Relaxed crystal structures

Ca7Sn3O2 (Cmmm), relaxed in r2SCAN:
{"group": "Cmmm", "cell": {"a": 4.835, "b": 24.524, "c": 4.754}, "sites": [["Ca", "2a", 0, 0, 0], ["Ca", "4i", 0, 0.1991, 0], ["Ca", "4i", 0, 0.4003, 0], ["Ca", "4j", 0, 0.0967, 0.5], ["Sn", "2c", 0.5, 0, 0.5], ["Sn", "4j", 0, 0.3062, 0.5], ["O", "4i", 0, 0.098, 0]]}

Sr7Sn3O2 (Cmmm), relaxed in r2SCAN:
{"group": "Cmmm", "cell": {"a": 5.209, "b": 25.878, "c": 5.053}, "sites": [["Sr", "2a", 0, 0, 0], ["Sr", "4i", 0, 0.2012, 0], ["Sr", "4i", 0, 0.3995, 0], ["Sr", "4j", 0, 0.0984, 0.5], ["Sn", "2c", 0.5, 0, 0.5], ["Sn", "4j", 0, 0.3074, 0.5], ["O", "4i", 0, 0.0994, 0]]}

Ca7Ge3O2 (Cmmm), relaxed in r2SCAN:
{"group": "Cmmm", "cell": {"a": 4.766, "b": 23.549, "c": 4.604}, "sites": [["Ca", "2a", 0, 0, 0], ["Ca", "4i", 0, 0.2028, 0], ["Ca", "4i", 0, 0.3989, 0], ["Ca", "4j", 0, 0.0988, 0.5], ["Ge", "2c", 0.5, 0, 0.5], ["Ge", "4j", 0, 0.3099, 0.5], ["O", "4i", 0, 0.0997, 0]]}

Ca7Pb3O2 (Cmmm), relaxed in r2SCAN:
{"group": "Cmmm", "cell": {"a": 4.871, "b": 24.771, "c": 4.781}, "sites": [["Ca", "2a", 0, 0, 0], ["Ca", "4i", 0, 0.1983, 0], ["Ca", "4i", 0, 0.4011, 0], ["Ca", "4j", 0, 0.0961, 0.5], ["Pb", "2c", 0.5, 0, 0.5], ["Pb", "4j", 0, 0.3077, 0.5], ["O", "4i", 0, 0.0971, 0]]}

Mg7Sn3O2 (Cmmm), relaxed in r2SCAN:
{"group": "Cmmm", "cell": {"a": 4.353, "b": 22.423, "c": 4.374}, "sites": [["Mg", "2a", 0, 0, 0], ["Mg", "4i", 0, 0.1934, 0], ["Mg", "4i", 0, 0.405, 0], ["Mg", "4j", 0, 0.0952, 0.5], ["Sn", "2c", 0.5, 0, 0.5], ["Sn", "4j", 0, 0.3066, 0.5], ["O", "4i", 0, 0.0938, 0]]}

Sr7Ge3O2 (Cmmm), relaxed in r2SCAN:
{"group": "Cmmm", "cell": {"a": 5.14, "b": 25.143, "c": 4.911}, "sites": [["Sr", "2a", 0, 0, 0], ["Sr", "4i", 0, 0.2037, 0], ["Sr", "4i", 0, 0.3994, 0], ["Sr", "4j", 0, 0.1001, 0.5], ["Ge", "2c", 0.5, 0, 0.5], ["Ge", "4j", 0, 0.3126, 0.5], ["O", "4i", 0, 0.1007, 0]]}
